Relaxed structures from a DFT study of these cases:
- (cyclopentadienyl)tris(dimethylamido)hafnium adsorbed on a full inhibitor layer of butanethiol (bound by BuSH → C4H9S* + ½ H2; 6.1 per nm²) on bare Cu(111)
- the reaction HfCp(NMe2)3 → Hf(C5H5)(NMe2)2* + NMe2* (HfCp(NMe2)3 = (cyclopentadienyl)tris(dimethylamido)hafnium) at a full inhibitor layer of butanethiol (bound by BuSH → C4H9S* + ½ H2; 6.1 per nm²) on bare Cu(111)
- the reaction [C4H9S]* + HfCp(NMe2)3 → NMe2* + [C4H9S]Hf(C5H5)(NMe2)2 (HfCp(NMe2)3 = (cyclopentadienyl)tris(dimethylamido)hafnium) at a full inhibitor layer of butanethiol (bound by BuSH → C4H9S* + ½ H2; 6.1 per nm²) on bare Cu(111)
- the reaction HfCp(NMe2)3 → C11H22HfN3* + H* (by C-H scission; HfCp(NMe2)3 = (cyclopentadienyl)tris(dimethylamido)hafnium) at a full inhibitor layer of butanethiol (bound by BuSH → C4H9S* + ½ H2; 6.1 per nm²) on bare Cu(111)
- (cyclopentadienyl)tris(dimethylamido)hafnium adsorbed on a full inhibitor layer of butanethiol (bound by BuSH → C4H9S* + ½ H2; 6.1 per nm²), less one molecule per cell, on bare Cu(111)
- the reaction HfCp(NMe2)3 → C11H22HfN3* + H* (by C-H scission; HfCp(NMe2)3 = (cyclopentadienyl)tris(dimethylamido)hafnium) at a full inhibitor layer of butanethiol (bound by BuSH → C4H9S* + ½ H2; 6.1 per nm²), less one molecule per cell, on bare Cu(111)
- the reaction [C4H9S]* + HfCp(NMe2)3 → NMe2* + [C4H9S]Hf(C5H5)(NMe2)2 (HfCp(NMe2)3 = (cyclopentadienyl)tris(dimethylamido)hafnium) at a full inhibitor layer of butanethiol (bound by BuSH → C4H9S* + ½ H2; 6.1 per nm²), less one molecule per cell, on bare Cu(111)
- the reaction HfCp(NMe2)3 → Hf(C5H5)(NMe2)2* + NMe2* (HfCp(NMe2)3 = (cyclopentadienyl)tris(dimethylamido)hafnium) at a full inhibitor layer of butanethiol (bound by BuSH → C4H9S* + ½ H2; 6.1 per nm²), less one molecule per cell, on bare Cu(111)

They can include metastable forms and reference structures, such as a clean host or a free molecule. Learned potentials proposed many of the starting structures, and made any amorphous part.

A slab (C47Cu108H104HfN3S9), relaxed in r2SCAN+rVV10 with the first 54 atoms held:
272
Lattice="13.0813 0 0 -6.5407 11.3288 0 0 0 35" pbc="T T F"
Cu 2.907 0 6
Cu 7.267 0 6
Cu 11.628 0 6
Cu 0.727 1.259 6
Cu 5.087 1.259 6
Cu 9.448 1.259 6
Cu -1.454 2.518 6
Cu 2.907 2.518 6
Cu 7.267 2.518 6
Cu 0.727 3.776 6
Cu 5.087 3.776 6
Cu 9.448 3.776 6
Cu -1.454 5.035 6
Cu 2.907 5.035 6
Cu 7.267 5.035 6
Cu -3.634 6.294 6
Cu 0.727 6.294 6
Cu 5.087 6.294 6
Cu -1.454 7.553 6
Cu 2.907 7.553 6
Cu 7.267 7.553 6
Cu -3.634 8.811 6
Cu 0.727 8.811 6
Cu 5.087 8.811 6
Cu -5.814 10.07 6
Cu -1.453 10.07 6
Cu 2.907 10.07 6
Cu 1.454 0 8.055
Cu 5.814 0 8.055
Cu 10.174 0 8.055
Cu -0.727 1.259 8.055
Cu 3.634 1.259 8.055
Cu 7.994 1.259 8.055
Cu 1.454 2.518 8.055
Cu 5.814 2.518 8.055
Cu 10.174 2.518 8.055
Cu -0.727 3.776 8.055
Cu 3.634 3.776 8.055
Cu 7.994 3.776 8.055
Cu -2.907 5.035 8.055
Cu 1.454 5.035 8.055
Cu 5.814 5.035 8.055
Cu -0.727 6.294 8.055
Cu 3.634 6.294 8.055
Cu 7.994 6.294 8.055
Cu -2.907 7.553 8.055
Cu 1.454 7.553 8.055
Cu 5.814 7.553 8.055
Cu -5.087 8.811 8.055
Cu -0.727 8.811 8.055
Cu 3.634 8.811 8.055
Cu -2.907 10.07 8.055
Cu 1.454 10.07 8.055
Cu 5.814 10.07 8.055
Cu 2.167 1.25 10.134
Cu 6.526 1.249 10.133
Cu 10.888 1.249 10.133
Cu -0.004 2.516 10.092
Cu 4.357 2.517 10.093
Cu 8.717 2.516 10.091
Cu 2.178 3.758 10.096
Cu 6.54 3.757 10.095
Cu 10.899 3.757 10.094
Cu -0.015 5.025 10.134
Cu 4.347 5.026 10.133
Cu 8.706 5.026 10.133
Cu -2.184 6.292 10.092
Cu 2.176 6.292 10.094
Cu 6.537 6.293 10.093
Cu -0.002 7.534 10.093
Cu 4.358 7.534 10.096
Cu 8.719 7.534 10.093
Cu -2.194 8.802 10.133
Cu 2.167 8.802 10.134
Cu 6.526 8.803 10.133
Cu -4.364 10.07 10.093
Cu -0.004 10.069 10.092
Cu 4.356 10.069 10.094
Cu -2.181 11.31 10.095
Cu 2.179 11.309 10.093
Cu 6.539 11.31 10.095
Cu 0.735 1.254 12.146
Cu 5.094 1.253 12.147
Cu 9.453 1.251 12.143
Cu -1.447 2.556 12.147
Cu 2.917 2.558 12.148
Cu 7.277 2.557 12.145
Cu 0.731 3.721 12.143
Cu 5.098 3.721 12.144
Cu 9.455 3.72 12.143
Cu -1.451 5.028 12.147
Cu 2.916 5.03 12.147
Cu 7.271 5.03 12.149
Cu -3.625 6.337 12.144
Cu 0.732 6.335 12.145
Cu 5.097 6.337 12.146
Cu -1.446 7.499 12.144
Cu 2.913 7.5 12.147
Cu 7.277 7.5 12.143
Cu -3.628 8.808 12.145
Cu 0.733 8.805 12.145
Cu 5.095 8.807 12.148
Cu -5.804 10.113 12.147
Cu -1.444 10.11 12.147
Cu 2.915 10.109 12.147
Cu -3.623 11.277 12.147
Cu 0.736 11.274 12.144
Cu 5.094 11.276 12.147
S 3.58 1.25 13.922
S 7.931 1.249 13.914
S 12.309 1.251 13.918
S 1.4 5.027 13.908
S 5.737 5.028 13.916
S 10.095 5.023 13.911
S -0.786 8.801 13.917
S 3.585 8.801 13.919
S 7.929 8.806 13.914
H 9.733 0.348 15.233
H 1.025 0.358 15.249
H 5.392 2.119 15.248
H 9.749 2.119 15.23
H -3.344 7.939 15.245
H 1.02 7.922 15.245
H -3.357 9.709 15.237
H 5.369 0.349 15.256
C 9.108 1.239 15.341
H 1.025 2.128 15.257
H -1.205 4.12 15.254
H 3.164 4.139 15.285
H 7.532 4.155 15.262
H -1.192 5.891 15.259
H 3.167 5.909 15.282
H 7.512 5.925 15.271
H 5.371 7.896 15.259
C -3.983 8.82 15.348
H 1.006 9.692 15.253
H 5.378 9.666 15.272
C 0.392 1.243 15.358
C 4.748 1.243 15.359
C -1.832 5.01 15.356
C 2.531 5.025 15.374
C 6.888 5.032 15.365
C 0.38 8.801 15.354
C 4.741 8.782 15.367
C 8.337 1.249 16.646
C -2.628 5.014 16.648
C 1.709 5.029 16.648
H 1.047 5.904 16.648
C -4.761 8.819 16.649
H 3.293 0.397 16.692
H 7.662 0.386 16.678
H 12.034 0.36 16.682
C -0.392 1.238 16.657
C 3.971 1.259 16.662
H -1.056 2.11 16.683
H 3.328 2.147 16.692
H 7.692 2.136 16.681
H 5.444 4.13 16.673
H 9.788 4.143 16.669
H 1.047 4.155 16.655
C 6.092 5.015 16.657
H -3.283 5.893 16.668
H 5.417 5.879 16.682
H -1.052 7.905 16.679
H 3.29 7.901 16.68
H 7.667 7.939 16.682
C -0.403 8.789 16.654
C 3.949 8.777 16.661
H -5.428 9.689 16.677
H -1.075 9.655 16.681
H 3.288 9.651 16.685
H 9.897 0.347 17.823
H 5.561 2.096 17.848
H 9.926 2.094 17.827
H -1.062 5.872 17.848
H -3.183 7.962 17.837
H -3.205 9.709 17.845
H 1.174 0.374 17.857
H 5.516 0.35 17.856
C 0.507 1.243 17.89
C 4.877 1.241 17.889
C 9.251 1.231 17.867
H 1.163 2.121 17.858
H -1.091 4.126 17.868
H 3.224 4.163 17.91
H 7.661 4.165 17.864
C -1.738 5.01 17.887
C 2.56 5.035 17.914
C 6.977 5.021 17.9
H 3.221 5.909 17.903
H 7.616 5.912 17.89
H 1.167 7.933 17.852
H 5.499 7.9 17.874
C -3.855 8.827 17.877
C 0.496 8.798 17.886
C 4.839 8.775 17.9
H 5.504 9.647 17.871
H 1.147 9.68 17.853
C -0.282 1.236 19.193
C 8.482 1.243 19.18
C 4.099 1.265 19.198
H 5.539 4.081 19.215
H 1.07 4.154 19.225
C -2.534 5.043 19.184
C 1.713 5.038 19.18
C 6.165 4.978 19.187
H -3.164 5.937 19.232
H 1.061 5.916 19.213
H 7.797 7.924 19.232
C -4.641 8.807 19.18
C -0.291 8.789 19.19
C 4.04 8.781 19.198
H 12.163 0.35 19.264
H 3.436 0.399 19.28
H 7.815 0.379 19.26
H -0.933 2.112 19.264
H 7.864 2.142 19.268
H 3.472 2.16 19.268
H 9.885 4.176 19.267
H 5.497 5.842 19.26
H -0.929 7.903 19.259
H 3.395 7.9 19.269
H -5.289 9.685 19.267
H -0.942 9.665 19.264
H 3.395 9.662 19.259
H 9.16 1.222 20.036
H 0.381 1.243 20.062
H 4.768 1.254 20.062
H -1.879 5.05 20.058
H 2.328 5.046 20.081
H 6.801 4.973 20.076
H -3.982 8.788 20.051
H 0.373 8.789 20.058
H 4.697 8.788 20.071
H 8.459 6.268 21.092
H 4.343 3.739 21.187
H 6.621 7.892 21.347
H 4.26 6.412 21.378
H 6.335 2.784 21.54
H 7.979 2.256 21.895
C 4.089 4.302 22.071
C 4.032 5.712 22.168
C 8.427 6.093 22.178
C 6.974 2.377 22.325
H 8.726 5.061 22.365
C 6.701 7.711 22.431
H 6.608 1.368 22.575
H -3.902 6.757 22.629
N 7.106 6.351 22.72
H 7.431 8.436 22.822
H 5.735 7.944 22.884
C 3.735 3.76 23.33
N 7.009 3.245 23.483
C 3.644 6.043 23.486
H 3.695 2.71 23.578
Hf 5.953 4.98 23.693
H 3.519 7.039 23.885
H 8.933 2.607 24.078
C 3.463 4.836 24.205
C 7.914 2.705 24.481
H 7.601 1.701 24.808
H 3.169 4.757 25.241
H 7.481 7.182 25.348
H 7.957 3.355 25.354
N 6.34 5.451 25.636
C 7.052 6.596 26.161
H 5.278 3.759 26.306
C 5.773 4.652 26.702
H 7.872 6.286 26.827
H 6.393 7.252 26.75
H 5.034 5.211 27.296
H 6.553 4.304 27.396

A slab (C47Cu108H104HfN3S9), relaxed in r2SCAN+rVV10 with the first 54 atoms held:
272
Lattice="13.0813 0 0 -6.5407 11.3288 0 0 0 35" pbc="T T F"
Cu 2.907 0 6
Cu 7.267 0 6
Cu 11.628 0 6
Cu 0.727 1.259 6
Cu 5.087 1.259 6
Cu 9.448 1.259 6
Cu -1.454 2.518 6
Cu 2.907 2.518 6
Cu 7.267 2.518 6
Cu 0.727 3.776 6
Cu 5.087 3.776 6
Cu 9.448 3.776 6
Cu -1.454 5.035 6
Cu 2.907 5.035 6
Cu 7.267 5.035 6
Cu -3.634 6.294 6
Cu 0.727 6.294 6
Cu 5.087 6.294 6
Cu -1.454 7.553 6
Cu 2.907 7.553 6
Cu 7.267 7.553 6
Cu -3.634 8.811 6
Cu 0.727 8.811 6
Cu 5.087 8.811 6
Cu -5.814 10.07 6
Cu -1.453 10.07 6
Cu 2.907 10.07 6
Cu 1.454 0 8.055
Cu 5.814 0 8.055
Cu 10.174 0 8.055
Cu -0.727 1.259 8.055
Cu 3.634 1.259 8.055
Cu 7.994 1.259 8.055
Cu 1.454 2.518 8.055
Cu 5.814 2.518 8.055
Cu 10.174 2.518 8.055
Cu -0.727 3.776 8.055
Cu 3.634 3.776 8.055
Cu 7.994 3.776 8.055
Cu -2.907 5.035 8.055
Cu 1.454 5.035 8.055
Cu 5.814 5.035 8.055
Cu -0.727 6.294 8.055
Cu 3.634 6.294 8.055
Cu 7.994 6.294 8.055
Cu -2.907 7.553 8.055
Cu 1.454 7.553 8.055
Cu 5.814 7.553 8.055
Cu -5.087 8.811 8.055
Cu -0.727 8.811 8.055
Cu 3.634 8.811 8.055
Cu -2.907 10.07 8.055
Cu 1.454 10.07 8.055
Cu 5.814 10.07 8.055
Cu 2.164 1.249 10.134
Cu 6.525 1.248 10.136
Cu 10.886 1.248 10.133
Cu -0.004 2.515 10.093
Cu 4.356 2.516 10.094
Cu 8.716 2.514 10.094
Cu 2.178 3.757 10.094
Cu 6.538 3.756 10.096
Cu 10.898 3.756 10.092
Cu -0.015 5.025 10.132
Cu 4.346 5.024 10.134
Cu 8.706 5.025 10.132
Cu -2.185 6.293 10.092
Cu 2.176 6.292 10.093
Cu 6.537 6.291 10.094
Cu -0.002 7.533 10.094
Cu 4.358 7.532 10.093
Cu 8.718 7.533 10.094
Cu -2.194 8.802 10.131
Cu 2.166 8.801 10.132
Cu 6.526 8.8 10.133
Cu -4.365 10.068 10.092
Cu -0.004 10.069 10.093
Cu 4.356 10.068 10.093
Cu -2.184 11.31 10.094
Cu 2.177 11.31 10.097
Cu 6.538 11.309 10.095
Cu 5.09 1.252 12.149
Cu -1.445 2.56 12.143
Cu 2.912 2.558 12.144
Cu 7.273 2.555 12.15
Cu 0.733 3.722 12.145
Cu 5.094 3.722 12.148
Cu 9.455 3.719 12.142
Cu -1.449 5.029 12.142
Cu 2.914 5.029 12.146
Cu 7.275 5.028 12.147
Cu -3.625 6.335 12.144
Cu 0.735 6.333 12.146
Cu 5.096 6.331 12.147
Cu -1.445 7.498 12.144
Cu 2.915 7.496 12.144
Cu 7.274 7.497 12.146
Cu -3.625 8.804 12.143
Cu 0.733 8.805 12.144
Cu 5.092 8.802 12.144
Cu -5.807 10.106 12.147
Cu -1.445 10.111 12.144
Cu 2.914 10.109 12.146
Cu -3.63 11.272 12.143
Cu 5.096 11.27 12.145
Cu 0.727 1.251 12.151
Cu 9.456 1.251 12.151
Cu 0.733 11.276 12.151
S 3.56 1.246 13.911
S 7.949 1.249 13.922
S 12.263 1.247 13.917
S 1.398 5.023 13.916
S 5.765 5.02 13.92
S 10.106 5.026 13.91
S -0.785 8.799 13.913
S 3.57 8.798 13.915
S 7.949 8.798 13.916
H -1.168 4.148 15.237
H 3.202 4.138 15.245
H -1.172 5.918 15.228
H -3.329 7.91 15.242
H 1.002 7.879 15.239
H 5.377 7.898 15.229
H 1.029 9.649 15.248
H 5.387 9.669 15.231
H 0.955 0.317 15.253
H 5.333 0.339 15.265
H 9.717 0.357 15.29
H 0.994 2.087 15.26
H 5.354 2.11 15.265
H 9.7 2.127 15.319
H 7.543 4.096 15.256
C -1.803 5.032 15.339
H 3.181 5.908 15.267
H 7.561 5.866 15.278
C 0.383 8.773 15.348
C 4.75 8.787 15.34
H -3.34 9.679 15.257
C 0.341 1.216 15.358
C 4.71 1.232 15.361
C 9.073 1.234 15.394
C 2.558 5.014 15.359
C 6.919 4.986 15.368
C -3.968 8.79 15.355
C 3.902 1.243 16.645
C -2.582 5.037 16.64
C -0.4 8.779 16.647
C 3.98 8.791 16.646
H 7.601 0.326 16.664
H 3.228 0.378 16.657
H 11.949 0.375 16.676
C -0.446 1.23 16.656
C 8.258 1.204 16.674
H -1.081 2.125 16.687
H 3.253 2.127 16.656
H 7.593 2.075 16.704
H 1.132 4.098 16.675
H 5.465 4.106 16.679
H 9.847 4.156 16.676
C 1.77 4.99 16.654
C 6.126 4.98 16.662
H 1.087 5.848 16.68
H -3.25 5.906 16.661
H 5.466 5.856 16.687
H -1.077 7.917 16.667
H 3.316 7.919 16.682
H 7.683 7.89 16.678
C -4.75 8.775 16.654
H -5.423 9.64 16.681
H -1.043 9.666 16.681
H 3.323 9.669 16.678
H 1.156 2.038 17.843
H -1.015 4.183 17.842
H -1.024 5.93 17.831
H -3.175 7.924 17.849
H 1.141 7.862 17.84
H 5.548 7.913 17.832
H 5.561 9.66 17.82
H 1.075 0.294 17.859
H 5.419 0.349 17.887
H 9.805 0.318 17.882
C 0.455 1.198 17.886
C 4.768 1.232 17.901
C 9.125 1.176 17.931
H 5.443 2.096 17.884
H 7.672 4.098 17.877
H 3.347 4.155 17.859
C 2.663 5.01 17.891
C 7.015 4.975 17.902
C -1.68 5.053 17.869
H 7.681 5.845 17.874
H 3.302 5.901 17.862
C -3.85 8.787 17.886
C 0.5 8.751 17.878
C 4.894 8.792 17.867
H 1.182 9.608 17.85
H -3.203 9.671 17.853
H 9.769 2.063 17.951
H 7.654 0.22 19.207
H 3.282 0.374 19.231
C 8.298 1.104 19.21
C 3.94 1.246 19.179
C -0.327 1.252 19.191
H 3.304 2.135 19.225
H -0.921 2.168 19.249
H 9.941 4.187 19.212
C 1.871 4.988 19.192
C 6.214 4.982 19.198
C -2.475 5.054 19.166
H -3.102 5.947 19.248
C -4.636 8.771 19.191
C -0.287 8.76 19.182
C 4.123 8.81 19.179
H 3.485 9.696 19.247
H 12.061 0.41 19.279
H 7.649 1.98 19.307
H 1.245 4.093 19.256
H 5.573 4.098 19.27
H 1.208 5.854 19.265
H 5.563 5.86 19.254
H -0.95 7.893 19.25
H 3.473 7.934 19.269
H 7.815 7.879 19.261
H -5.294 9.641 19.266
H -0.914 9.654 19.259
H -1.824 5.02 20.043
H 0.379 8.739 20.047
H 4.797 8.817 20.039
H 8.924 1.056 20.104
H 0.336 1.232 20.06
H 4.568 1.241 20.071
H 2.53 4.996 20.063
H 6.868 4.997 20.073
H -3.971 8.78 20.058
H 10.565 2.579 20.873
H 8.773 4.178 21.309
H -0.195 11.275 21.346
H 6.371 2.617 21.534
H 2.719 9.275 21.495
C 10.622 2.37 21.951
H 10.946 1.335 22.068
H 1.098 9.595 22.12
C 6.232 0.516 22.256
C 6.239 1.925 22.353
H -1.672 3.021 22.363
C 8.92 3.966 22.379
C 2.142 9.485 22.407
N 9.346 2.602 22.6
H 4.674 10.31 22.634
H 9.672 4.682 22.745
H 7.984 4.182 22.898
H 2.226 8.595 23.049
N 2.629 10.669 23.082
C 4.008 10.458 23.499
Hf 8.324 1.135 23.586
C -0.48 11.316 23.56
C 6.084 2.268 23.716
H -0.514 10.268 23.82
H 6.06 3.268 24.125
H 4.1 9.566 24.136
H 4.381 11.313 24.068
C 5.968 1.069 24.462
H 9.865 3.312 25.275
H 5.85 0.998 25.533
N 9.038 1.4 25.482
H 1.78 10.836 26.05
C 9.644 2.581 26.055
C 8.766 0.403 26.495
H 10.586 2.338 26.57
H 8.99 3.061 26.8
H 9.689 0.088 27.005
H 8.076 0.771 27.271

A slab (C43Cu108H95HfN3S8), relaxed in r2SCAN+rVV10 with the first 54 atoms held:
258
Lattice="13.0813 0 0 -6.5407 11.3288 0 0 0 32.5" pbc="T T F"
Cu 2.907 0 6
Cu 7.267 0 6
Cu 11.628 0 6
Cu 0.727 1.259 6
Cu 5.087 1.259 6
Cu 9.448 1.259 6
Cu -1.454 2.518 6
Cu 2.907 2.518 6
Cu 7.267 2.518 6
Cu 0.727 3.776 6
Cu 5.087 3.776 6
Cu 9.448 3.776 6
Cu -1.454 5.035 6
Cu 2.907 5.035 6
Cu 7.267 5.035 6
Cu -3.634 6.294 6
Cu 0.727 6.294 6
Cu 5.087 6.294 6
Cu -1.454 7.553 6
Cu 2.907 7.553 6
Cu 7.267 7.553 6
Cu -3.634 8.811 6
Cu 0.727 8.811 6
Cu 5.087 8.811 6
Cu -5.814 10.07 6
Cu -1.453 10.07 6
Cu 2.907 10.07 6
Cu 1.454 0 8.056
Cu 5.814 0 8.056
Cu 10.174 0 8.056
Cu -0.727 1.259 8.056
Cu 3.634 1.259 8.056
Cu 7.994 1.259 8.056
Cu 1.454 2.518 8.056
Cu 5.814 2.518 8.056
Cu 10.174 2.518 8.056
Cu -0.727 3.776 8.056
Cu 3.634 3.776 8.056
Cu 7.994 3.776 8.056
Cu -2.907 5.035 8.056
Cu 1.454 5.035 8.056
Cu 5.814 5.035 8.056
Cu -0.727 6.294 8.056
Cu 3.634 6.294 8.056
Cu 7.994 6.294 8.056
Cu -2.907 7.553 8.056
Cu 1.454 7.553 8.056
Cu 5.814 7.553 8.056
Cu -5.087 8.811 8.056
Cu -0.727 8.811 8.056
Cu 3.634 8.811 8.056
Cu -2.907 10.07 8.056
Cu 1.454 10.07 8.056
Cu 5.814 10.07 8.056
Cu 6.528 1.242 10.136
Cu 10.888 1.246 10.141
Cu 2.17 1.251 10.138
Cu -0.011 2.503 10.078
Cu 4.359 2.528 10.119
Cu 8.714 2.51 10.09
Cu 2.183 3.749 10.089
Cu 6.524 3.744 10.107
Cu 10.899 3.749 10.097
Cu -0.039 5.023 10.089
Cu 4.362 5.024 10.108
Cu 8.724 5.028 10.099
Cu -2.188 6.297 10.105
Cu 2.184 6.3 10.087
Cu 6.52 6.302 10.106
Cu -0.011 7.544 10.076
Cu 4.36 7.519 10.123
Cu 8.719 7.532 10.101
Cu -2.194 8.804 10.137
Cu 2.171 8.798 10.136
Cu 6.528 8.809 10.134
Cu -4.36 10.069 10.094
Cu 0.003 10.064 10.097
Cu 4.362 10.061 10.093
Cu -2.179 11.32 10.092
Cu 2.182 11.311 10.096
Cu 6.543 11.314 10.1
Cu 9.464 3.741 12.126
Cu 0.728 3.799 12.084
Cu 2.87 5.027 12.083
Cu 7.29 5.024 12.057
Cu 0.726 6.251 12.076
Cu 7.261 7.477 12.146
Cu -3.63 8.803 12.149
Cu -5.807 10.123 12.143
Cu -1.447 10.134 12.132
Cu 2.908 10.101 12.132
Cu 5.087 11.248 12.143
Cu -3.627 11.283 12.136
Cu 0.738 11.262 12.143
Cu 0.733 1.291 12.155
Cu 5.093 1.288 12.151
Cu 9.454 1.26 12.153
Cu -1.433 2.555 12.164
Cu 2.882 2.605 12.185
Cu 7.275 2.573 12.158
Cu 5.096 3.785 12.229
Cu -1.437 5.015 12.153
Cu -3.623 6.318 12.174
Cu 5.091 6.26 12.235
Cu 2.875 7.449 12.187
Cu -1.432 7.498 12.152
Cu 0.726 8.765 12.15
Cu 5.086 8.766 12.151
S 7.925 1.237 13.911
S 12.314 1.157 13.912
S 3.567 1.266 13.898
S 3.558 8.778 13.895
S 7.911 8.795 13.895
S -0.809 8.875 13.908
S -2.895 5.117 13.972
S 5.134 5.013 14.172
H 7.381 4.187 14.51
H 7.319 5.952 14.599
H -0.908 6.27 14.708
H 1.268 5.808 14.751
H 1.834 4.161 14.94
C 6.821 5.033 14.921
H -0.65 3.675 14.961
H 1.019 0.175 15.199
C -1.592 5.582 15.206
H 5.146 7.601 15.247
H 1.005 9.746 15.233
H 9.729 0.389 15.262
H 5.391 0.558 15.29
H 9.663 2.16 15.295
H 5.219 2.327 15.267
H -3.433 7.847 15.253
H 0.941 7.982 15.299
H 5.424 9.356 15.293
H -3.392 9.617 15.292
C 0.359 1.028 15.378
C 9.063 1.249 15.374
C 4.678 1.382 15.372
H 0.97 1.933 15.381
C 4.664 8.576 15.364
C -4.046 8.744 15.366
C 0.337 8.89 15.362
C 1.554 5.061 15.499
C -0.876 4.374 15.773
H 2.456 5.427 15.992
H -2.112 6.13 15.998
C 6.831 4.953 16.438
H -1.55 3.853 16.462
H 8.825 4.158 16.466
C 0.424 4.769 16.477
H 8.749 5.895 16.561
H 3.084 7.892 16.645
H 7.533 7.887 16.643
C -4.856 8.737 16.649
C 3.859 8.666 16.646
H 5.532 11.271 16.629
H 7.649 0.28 16.664
H 3.288 0.396 16.679
C -0.449 0.886 16.654
C 8.26 1.191 16.66
C 3.874 1.323 16.657
H 11.881 1.68 16.699
H 7.556 2.03 16.692
H 3.151 2.147 16.671
H -1.202 8.16 16.667
C -0.451 8.956 16.656
H -5.481 9.636 16.685
H 3.334 9.628 16.68
H -1.008 9.901 16.7
H 6.328 4.036 16.773
C 8.276 4.981 16.937
H 6.264 5.79 16.866
H 0.725 3.956 17.145
H 0.243 5.636 17.126
H 9.897 0.423 17.829
H 0.985 7.869 17.825
H 1.172 0.147 17.87
H 5.514 0.602 17.852
C 0.416 0.938 17.911
C 9.146 1.217 17.903
C 4.759 1.394 17.899
H 0.977 1.88 17.927
H 9.705 2.16 17.926
H 5.316 2.339 17.887
H 5.22 7.539 17.874
H -3.39 7.745 17.871
C 4.732 8.521 17.89
C -3.974 8.673 17.893
C 0.446 8.822 17.882
H 5.541 9.258 17.852
H -3.242 9.489 17.863
H 1.216 9.6 17.859
H 2.812 4.121 18.098
H 2.973 5.874 18.167
C 8.421 4.906 18.447
H 4.324 4.839 18.661
C 3.24 4.942 18.692
H 9.471 4.957 18.747
H 8.013 3.974 18.841
H 7.895 5.724 18.944
H 7.838 0.089 19.22
H 3.406 0.338 19.227
C -0.406 0.809 19.187
C 8.355 1.052 19.195
C 3.967 1.277 19.195
H 7.561 7.95 19.234
C -4.773 8.745 19.188
C 3.949 8.688 19.186
C -0.328 8.895 19.191
H 3.438 9.655 19.215
H 5.547 11.216 19.185
H 11.976 1.643 19.288
H 7.595 1.831 19.296
H 3.25 2.096 19.298
H 3.189 7.909 19.296
H -1.07 8.094 19.253
H -5.303 9.697 19.273
H -0.863 9.845 19.281
H 0.771 4.348 19.514
H 1.037 6.098 19.535
H 5.847 3.67 19.863
N 2.739 4.942 20.047
C 1.299 5.156 20.044
H 5.582 6.342 20.018
H 0.231 0.795 20.073
H 9.005 1.106 20.071
H 4.62 1.304 20.072
H -4.126 8.644 20.063
H 4.607 8.638 20.058
H 0.337 8.802 20.053
C 5.839 4.257 20.769
C 5.703 5.665 20.852
H 1.478 2.642 21.076
H 0.908 5.205 21.063
H 2.227 1.147 21.654
H 3.075 7.612 21.783
Hf 3.593 4.702 21.89
C 1.857 2.137 21.965
C 5.942 3.748 22.081
C 5.71 6.025 22.216
H 6.04 2.707 22.351
H 1.494 7.799 22.547
H 1.009 1.967 22.647
N 2.898 2.919 22.599
H 5.608 7.024 22.614
C 2.518 7.423 22.705
C 5.849 4.837 22.979
N 2.517 6.014 23.032
H 3.859 1.257 23.5
H 2.968 8.038 23.502
C 3.416 2.231 23.762
H 5.882 4.781 24.058
H 0.699 6.075 24.106
C 1.745 5.751 24.225
H 4.183 2.824 24.265
H 1.742 4.683 24.45
H 2.621 2.035 24.497
H 2.145 6.286 25.101
